Relaxed structures: amorphous Si51Li33B16 oxide

A learned potential made each cell by melting and quenching, and DFT then relaxed it at 0 K.

A cell of the glass, with its volume free (B7Li13O59Si21), relaxed in r2SCAN+rVV10:
100
Lattice="10.9208 0 0 0 10.9208 0 0 0 10.9208" pbc="T T T"
Si 1.964 3.782 0.03
O 8.207 9.192 0.241
O 8.958 0.761 0.271
O 0.011 8.044 0.28
Si 7.642 10.71 0.321
B 4.217 2.28 0.372
Li 1.673 0.864 0.543
O 5.596 2.341 0.483
O 3.584 1.128 0.589
O 1.049 2.627 0.551
Si 6.798 3.395 0.572
O 6.172 4.884 0.67
O 4.2 6.461 0.94
O 1.953 5.12 0.969
Si 5.828 6.411 1.168
O 6.746 10.917 1.621
O 7.762 3.088 1.832
Si 2.866 6.126 1.827
Si 0.321 7.732 1.812
O 1.916 7.46 2.015
O 10.34 6.443 2.238
Li 0.473 2.354 2.299
O 1.336 0.545 2.46
Li 3.245 1.214 2.573
O 6.303 6.726 2.653
O 0.013 9.059 2.693
O 4.501 10.272 2.905
Li 8.204 6.728 2.962
Si 6.064 10.845 3.097
O 0.433 3.998 3.223
O 3.247 5.751 3.335
Si 7.765 3.589 3.37
O 8.752 4.899 3.399
Si 10.393 5.221 3.392
Si 0.934 10.245 3.38
O 3.762 2.842 3.525
O 5.978 1.44 3.613
Li 2.342 4.029 3.7
Li 5.112 5.541 3.724
O 6.241 3.962 3.838
Li 2.489 7.441 4.005
O 2.238 9.431 3.986
O 6.827 9.848 4.041
Li 6.497 8.045 4.16
Si 5.144 2.672 4.302
O 8.402 2.456 4.357
Si 3.785 9.89 4.35
Li 8.503 9.558 4.462
O 8.543 7.669 4.565
O 10.76 6.111 4.719
O 0.038 10.72 4.669
O 4.355 8.329 4.799
O 3.977 0.109 5.376
Si 9.754 7.17 5.473
B 8.658 2.692 5.682
O 5.227 2.7 5.895
O 10.771 8.385 5.903
O 9.276 3.862 6.001
B 4.181 8.002 6.133
Si 10.63 9.983 6.068
O 9.018 10.263 6.265
Li 5.153 0.889 6.482
O 4.733 6.862 6.639
O 8.277 1.826 6.661
O 9.271 6.378 6.82
O 3.392 8.827 6.885
Li 5.264 3.927 7.197
Si 9.634 4.857 7.22
Si 8.185 0.333 7.267
O 0.632 10.567 7.261
O 0.287 4.676 7.579
O 6.647 10.849 7.559
B 4.558 6.462 8.009
O 4.885 5.253 8.397
O 8.72 4.473 8.503
Si 3.638 8.944 8.494
O 9.027 0.279 8.64
B 0.788 5.035 8.801
O 10.701 8.724 8.795
O 6.969 8.816 8.819
Si 0.773 9.999 8.778
B 6.289 10.099 8.804
O 3.991 7.404 8.895
O 4.803 9.981 8.897
O 2.279 9.542 9.16
B 8.746 3.442 9.381
O 1.707 4.254 9.406
O 0.346 6.178 9.413
O 9.845 2.609 9.462
Si 9.812 1.031 9.835
O 8.84 7.116 9.79
Si 10.416 7.477 9.784
O 0.355 0.265 9.85
O 6.613 10.913 10.001
O 7.646 3.228 10.144
Si 7.591 8.096 10.117
Li 4.469 5.054 10.183
Li 4.817 10.882 10.742
O 3.595 3.455 10.884
O 6.427 7.33 10.917

A cell of the glass, with its volume free (B6Li14O58Si21), relaxed in r2SCAN+rVV10:
99
Lattice="10.8332 0 0 0 10.8332 0 0 0 10.8332" pbc="T T T"
O 3.459 4.747 0.111
O 5.041 6.912 0.188
O 1.343 9.07 0.665
Li 10.513 10.144 0.735
O 2.841 0.307 0.893
Si 6.251 10.455 0.868
O 7.71 3.338 1.11
Si 0.199 2.636 1.275
Li 5.373 2.871 1.263
O 1.603 3.372 1.258
Si 2.823 4.372 1.587
Si 8.066 8.367 1.599
O 5.998 0.881 1.842
O 0.24 1.054 1.754
O 6.57 9.113 1.761
Si 2.445 9.746 1.754
Li 4.966 7.744 1.853
O 9.287 9.307 1.944
O 3.714 8.946 2.096
O 2.42 5.775 2.271
O 10.097 3.377 2.393
O 3.868 3.463 2.44
O 7.979 6.982 2.437
Si 8.481 3.307 2.499
B 1.058 0.783 2.919
O 1.487 10.286 2.97
Li 9.269 10.76 3.131
O 8.177 1.797 3.161
Si 6.57 1.411 3.265
O 5.902 2.838 3.418
O 8.068 4.537 3.433
B 1.682 6.172 3.4
B 4.647 3.582 3.666
Li 0.209 8.734 3.698
O 1.346 1.699 3.802
Si 8.191 6.109 3.8
O 4.929 4.973 3.923
O 1.559 7.403 3.865
O 1.023 5.101 4.045
Li 0.431 3.251 4.165
O 6.398 0.25 4.368
O 9.599 6.41 4.513
O 9.925 9.95 4.636
O 6.98 6.405 4.841
O 4.093 2.893 4.909
Li 2.739 1.38 5.002
Si 5.692 5.504 5.233
Si 10.755 5.473 5.253
O 10.252 3.996 5.667
Li 1.946 7.384 5.809
Si 6.67 0.271 5.98
O 6.084 4.188 6.144
O 4.71 6.384 6.135
Si 9.751 10.534 6.077
Si 5.062 2.927 6.233
O 8.248 0.407 6.266
O 10.675 1.066 6.325
Li 9.203 2.659 6.348
O 5.977 1.621 6.516
O 0.638 6.177 6.495
O 6.026 9.765 6.642
O 3.113 0.676 6.775
O 3.063 7.982 7.273
O 10.057 9.539 7.318
Li 0.647 4.378 7.387
O 4.09 3.065 7.549
Si 4.319 7.079 7.534
Li 2.811 9.783 7.486
B 6.364 9.019 7.738
Si 0.265 1.49 7.839
Si 3.064 1.808 7.873
O 1.559 2.5 7.893
O 5.682 7.889 8.101
O 9.824 2.43 8.251
Li 0.19 6.633 8.277
O 7.423 9.385 8.512
O 0.66 0.151 8.642
B 10.683 9.735 8.599
O 4.201 5.907 8.715
O 0.654 8.53 8.93
O 10.6 4.88 8.98
Li 4.633 3.875 9.27
O 3.494 1.383 9.392
Si 9.767 3.624 9.43
O 2.956 9.629 9.515
O 8.189 3.921 9.681
O 9.743 9.897 9.722
Li 6.455 7.157 9.903
Si 8.218 9.52 9.898
Si 1.836 8.537 10.027
O 2.416 7.057 10.198
Si 3.585 0.068 10.321
Si 3.812 6.228 10.311
O 5.966 3.355 10.381
B 7.25 3.527 10.615
O 5.111 10.436 10.578
O 10.333 2.725 10.683
O 8.015 8.102 10.758
O 7.596 10.707 10.82

A cell of the glass, with its volume free (B7Li13O59Si21), relaxed in r2SCAN+rVV10:
100
Lattice="10.9345 0 0 0 10.9345 0 0 0 10.9345" pbc="T T T"
O 2.403 2.425 0.04
O 6.936 4.722 0.232
O 3.779 4.604 0.325
O 8.861 0.313 0.559
Si 3.784 8.199 0.723
B 6.172 1.84 0.795
O 10.094 8.734 0.866
O 0.118 1.742 0.95
O 4.896 2.293 0.99
O 0.655 4.355 0.96
Si 1.248 2.884 1.135
O 10.67 6.482 1.233
O 7.316 9.329 1.409
O 9.222 4.644 1.493
Si 7.705 5.126 1.618
B 10.674 7.734 1.633
O 5.134 7.926 1.584
O 6.59 0.882 1.671
B 10.572 5.124 1.709
O 2.62 8.707 1.733
Si 7.909 10.798 1.774
O 7.483 6.713 1.86
Si 6.644 8.067 2.141
O 2.025 2.863 2.554
O 6.99 4.273 2.806
O 0.323 8.199 2.822
Li 1.947 4.946 2.939
Li 5.5 1.788 3.046
Si 1.961 8.029 3.081
O 10.931 5.007 3.176
O 8.629 10.858 3.174
O 2.545 6.603 3.417
Li 10.118 9.767 3.39
O 1.885 0.452 3.624
Si 2.514 1.949 3.846
O 6.685 8.348 3.757
O 4.064 1.976 4.058
Si 7.4 3.616 4.24
Li 8.539 1.302 4.352
O 6.834 2.153 4.405
O 9.059 3.462 4.359
O 2.278 8.932 4.415
Si 10.127 4.722 4.537
Si 1.757 10.41 4.939
O 1.689 2.633 5.042
O 9.141 5.975 4.955
Li 3.356 7.184 5.049
O 0.073 10.261 5.068
Si 7.328 8.592 5.214
O 8.947 8.81 5.219
Li 5.261 1.808 5.437
O 6.916 4.665 5.403
O 0.158 4.489 5.802
Si 7.907 5.811 6
O 6.584 9.781 6.001
O 7.094 7.228 6.105
Si 10.124 9.452 6.153
O 2.384 10.896 6.274
Si 1.304 3.447 6.365
O 3.848 6.636 6.721
O 2.622 4.309 6.83
O 0.137 8.431 6.946
O 5.478 1.066 7.09
O 9.382 10.406 7.239
Si 6.033 10.557 7.342
O 8.461 5.3 7.446
Li 5.494 7.087 7.445
O 0.794 2.535 7.55
Si 2.844 5.749 7.553
Li 1.624 0.83 7.688
O 1.37 6.374 7.842
O 4.985 9.522 8.071
Li 4.084 1.553 8.187
Si 1.099 7.923 8.156
B 7.409 4.979 8.313
O 6.253 5.596 8.311
O 2.501 8.687 8.316
B 8.595 10.152 8.346
Li 4.934 4.309 8.375
O 7.339 10.706 8.378
Li 10.287 3.122 8.477
Si 3.591 9.721 8.933
O 3.003 0.265 9.008
Li 7.778 1.684 9.05
O 3.458 5.398 9.049
O 7.646 3.805 9.08
O 4.568 2.846 9.373
O 8.998 9.379 9.388
O 9.612 1.812 9.517
O 0.327 8.079 9.565
Si 10.348 9.185 10.274
O 0.164 10.654 10.309
B 7.167 3.666 10.356
B 3.498 5.636 10.403
O 3.971 9.305 10.49
Li 2.04 0.497 10.555
Si 10.114 1.013 10.769
O 7.015 2.351 10.771
Si 3.932 3.04 10.793
O 3.279 6.866 10.909

A cell of the glass, with its volume free (B6Li14O58Si21), relaxed in r2SCAN+rVV10:
99
Lattice="10.6849 0 0 0 10.6849 0 0 0 10.6849" pbc="T T T"
O 9.282 10.121 0.095
Li 6.252 7.642 0.179
Si 10.323 2.762 0.46
O 6.945 3.464 0.526
O 0.087 8.026 0.594
Si 3.414 10.54 0.623
O 2.348 1.093 0.747
O 2.861 6.222 0.745
Li 5.916 1.88 0.923
O 2.456 9.229 0.924
Si 2.501 2.665 1.024
O 1.043 3.371 0.964
O 8.064 7.925 1.019
Si 9.37 8.792 1.064
O 4.737 0.154 1.423
O 9.484 2.24 1.755
O 4.818 4.864 1.932
Si 3.828 6.161 2.038
Li 6.843 4.287 2.136
O 4.852 7.427 2.083
O 3.11 2.944 2.5
O 9.796 9.27 2.626
Li 7.618 7.274 2.722
O 5.711 2.572 2.863
Si 4.527 3.621 2.988
Li 5.041 0.659 3.148
B 9.528 2.552 3.075
O 7.933 5.483 3.179
B 5.228 8.179 3.228
O 2.813 5.948 3.319
O 6.462 8.539 3.467
O 1.345 10.655 3.509
O 8.466 3.218 3.67
O 10.615 2.251 3.828
Li 0.794 6.253 3.781
Si 0.184 9.496 3.808
B 8.628 4.66 3.904
O 4.153 8.424 4.099
Li 6.872 2.174 4.234
O 4.431 4.39 4.397
O 0.705 8.103 4.417
Si 0.65 1.032 4.573
Li 6.918 9.689 4.807
O 5.862 0.578 4.86
O 9.605 4.98 4.857
Si 3.135 5.358 4.907
O 10.25 10.521 5.037
O 3.854 2.126 5.515
O 2.306 3.971 5.522
O 1.726 6.258 5.471
Si 4.009 7.984 5.639
O 1.568 1.671 5.732
B 2.611 2.635 5.673
B 1.393 7.634 5.693
O 4.141 6.353 5.85
Si 5.073 1.228 6.069
O 2.526 8.474 6.112
Si 9.588 4.54 6.451
O 7.695 9.274 6.451
O 5.128 8.609 6.577
Li 9.437 9.747 6.726
O 6.194 2.197 6.825
O 9.891 3.04 6.797
O 0.414 7.861 6.819
O 8.173 5.164 7.025
Li 1.727 4.797 7.218
O 10.673 5.529 7.231
O 4.438 0.353 7.287
B 10.412 6.876 7.441
Si 6.543 8.73 7.362
Li 8.731 1.864 7.606
Li 0.701 2.146 7.614
O 6.766 7.187 7.873
Li 1.81 8.961 7.88
O 2.376 2.971 8.036
Li 5.083 6.127 7.971
O 9.623 0.291 8.113
Si 8.027 6.258 8.219
O 9.361 7.203 8.263
Si 6.077 2.69 8.371
O 4.954 3.865 8.481
O 7.598 3.088 8.745
O 6.186 9.625 8.698
Si 4.999 0.038 8.783
O 2.882 5.329 8.887
Si 3.362 3.749 8.992
O 5.63 1.451 9.342
O 2.079 7.689 9.461
O 0.856 9.85 9.503
Si 10.169 0.095 9.583
O 7.659 5.553 9.618
O 4.741 7.019 9.67
O 3.76 10.306 9.701
Si 3.246 6.598 9.888
O 10.584 1.595 10.08
Si 7.897 4.011 10.106
O 9.493 3.933 10.412
O 3.453 3.29 10.547
Si 1.36 8.683 10.547

A cell of the glass, with its volume free (B7Li13O57Si20), relaxed in r2SCAN+rVV10:
97
Lattice="10.6151 0 0 0 10.6151 0 0 0 10.6151" pbc="T T T"
Si 9.031 2.919 0.142
Si 5.514 6.738 0.084
O 6.336 5.384 0.217
O 8.68 4.47 0.38
O 0.069 8.395 0.436
Si 3.982 0.292 0.748
Si 6.688 1.493 0.822
Li 1.356 6.689 0.76
O 5.067 1.48 0.875
O 1.385 3.239 1.019
O 8.146 8.537 1.178
Si 7.303 4.652 1.314
O 2.683 1.004 1.368
O 9.484 2.414 1.629
O 6.713 3.144 1.571
O 5.293 7.231 1.612
O 4.227 9.564 1.59
Si 9.694 8.89 1.659
O 9.837 10.492 1.743
O 7.433 0.829 2.122
Si 2.164 2.309 2.127
O 0.9 5.783 2.29
Si 8.993 1.076 2.426
Li 0.093 4.101 2.438
O 2.866 7.463 2.548
Si 4.304 8.216 2.482
O 7.607 5.442 2.662
O 3.203 3.286 2.866
Li 7.07 7.262 2.881
O 10.01 8.178 3.032
O 1.104 1.662 3.152
Li 6.012 2.963 3.402
Si 1.838 6.452 3.381
B 3.63 4.261 3.773
Li 9.069 5.321 3.939
O 5.041 8.356 3.866
O 9.15 1.281 3.996
O 0.912 9.764 4.111
O 2.706 5.272 4.192
O 10.275 3.773 4.3
O 4.861 4.233 4.271
B 0.165 8.53 4.273
Si 1.306 0.647 4.438
O 1.093 7.341 4.532
O 6.252 10.287 4.636
O 7.23 8.029 4.719
B 5.971 8.893 4.85
O 2.862 0.781 4.855
Si 9.831 2.39 4.973
O 6.845 2.184 5.071
Li 6.062 5.534 5.267
O 9.861 8.638 5.38
O 0.478 1.528 5.587
O 8.961 6.203 5.593
Si 8.538 7.742 5.646
Li 1.281 3.726 5.71
Si 6.343 0.765 5.812
B 7.493 3.097 5.932
Li 5.112 3.371 6.023
Li 0.233 6.486 6.032
Li 3.397 5.243 6.12
Si 3.308 1.53 6.238
O 8.838 2.8 6.214
O 5.423 8.751 6.2
O 3.02 3.113 6.274
O 4.786 6.427 6.275
O 4.909 1.37 6.352
O 6.901 4.172 6.399
B 4.71 7.676 6.683
Li 9.05 4.728 6.782
O 7.177 0.363 7.1
O 0.468 4.852 7.135
O 8.159 8.155 7.239
O 2.657 0.57 7.392
Li 6.548 9.293 7.583
O 2.473 5.903 7.785
O 3.924 8.08 7.807
B 1.367 5.08 8.08
B 8.975 8.52 8.254
O 10.289 8.146 8.388
Li 7.795 0.776 8.732
Si 3.18 7.022 8.739
Si 2.387 0.536 8.955
O 8.437 9.323 9.253
O 1.081 10.219 9.295
O 2.132 2.074 9.39
O 1.377 4.638 9.411
O 1.957 7.693 9.606
Si 0.678 8.692 9.568
O 10.236 2.713 9.717
O 3.632 10.556 9.813
O 4.148 6.435 9.896
O 6.342 7.934 9.943
Si 1.154 3.161 10.022
O 7.776 2.017 10.229
Si 7.347 9.101 10.474
O 6.643 10.521 10.558

A cell of the glass, with its volume free (B6Li14O58Si21), relaxed in r2SCAN+rVV10:
99
Lattice="10.7466 0 0 0 10.7466 0 0 0 10.7466" pbc="T T T"
Li 3.209 0.628 0.028
Li 6.385 10.481 0
O 10.268 9.606 0.067
O 4.127 5.321 0.233
O 2.254 3.716 0.408
O 4.806 8.81 0.467
O 5.066 1.307 0.609
O 0.58 5.511 0.625
Si 0.618 10.595 0.648
B 1.039 4.28 0.723
O 7.832 9.11 0.853
O 2.033 9.967 1.163
O 0.121 3.347 1.344
O 6.329 5.247 1.652
Si 4.732 5.375 1.693
Li 9.899 5.077 1.816
O 0.022 0.693 1.907
Si 4.743 8.39 2.054
O 4.343 6.837 2.314
O 8.169 6.982 2.304
Si 0.483 2.186 2.381
Si 7.794 8.566 2.399
O 4.196 4.053 2.485
B 2.28 9.524 2.504
Li 5.489 1.551 2.571
O 2.066 2.251 2.731
Si 7.445 5.607 2.784
O 6.167 8.747 2.766
O 3.643 9.312 2.792
O 8.496 4.453 2.935
Si 3.13 3.28 3.411
O 1.359 9.35 3.409
Li 8.095 2.775 3.549
O 8.688 9.302 3.467
Li 10.399 10.012 3.476
O 10.317 2.352 3.686
O 6.779 1.217 3.865
O 6.586 5.995 4.126
O 2.316 4.425 4.215
O 4.052 2.264 4.28
Li 5.768 10.096 4.777
Li 2.371 8.744 4.919
B 7.473 0.958 4.99
Si 10.078 1.838 5.192
O 8.489 1.951 5.334
Li 8.481 9.227 5.315
O 10.533 0.267 5.364
O 4.491 5.093 5.501
Si 2.856 5.361 5.46
O 2.46 6.872 5.534
Si 5.95 5.786 5.562
Si 4.105 1.501 5.727
O 4.234 10.681 5.712
O 7.343 10.634 5.817
O 0.209 2.824 6.11
O 5.837 7.246 6.345
O 2.707 1.892 6.538
O 5.38 2.231 6.497
O 6.945 4.898 6.508
O 1.646 9.511 6.625
O 2.305 4.446 6.747
Si 0.213 10.151 6.725
Si 1.588 3.005 6.933
O 9.757 9.013 6.893
Li 1.745 7.657 7.056
O 8.947 6.541 7.151
Li 3.185 10.357 7.406
B 6.043 1.878 7.629
Li 7.885 0.049 7.674
Si 7.848 5.512 7.726
O 7.41 2.089 7.778
O 10.688 0.472 7.936
Li 3.894 4.253 7.975
Si 5.604 7.169 7.962
Si 9.789 7.697 7.959
O 4.313 6.175 8.159
O 0.503 7.26 8.311
O 1.153 2.78 8.474
O 8.492 4.334 8.602
O 5.371 1.374 8.709
O 6.822 6.379 8.654
O 5.255 8.562 8.663
Si 0.189 1.618 9.057
Si 8.08 2.841 9.082
B 3.336 6.296 9.133
O 2.581 5.177 9.308
O 8.903 8.098 9.266
O 3.32 10.177 9.349
O 9.492 2.183 9.524
O 7.941 10.544 9.528
O 4.159 3.334 9.705
O 3.044 7.514 9.684
Si 4.03 8.844 9.752
Li 1.045 6.488 9.905
Si 5.34 2.271 10.107
O 6.88 2.904 10.182
O 1.023 0.973 10.293
Si 8.729 9.376 10.253
B 3.246 4.344 10.36
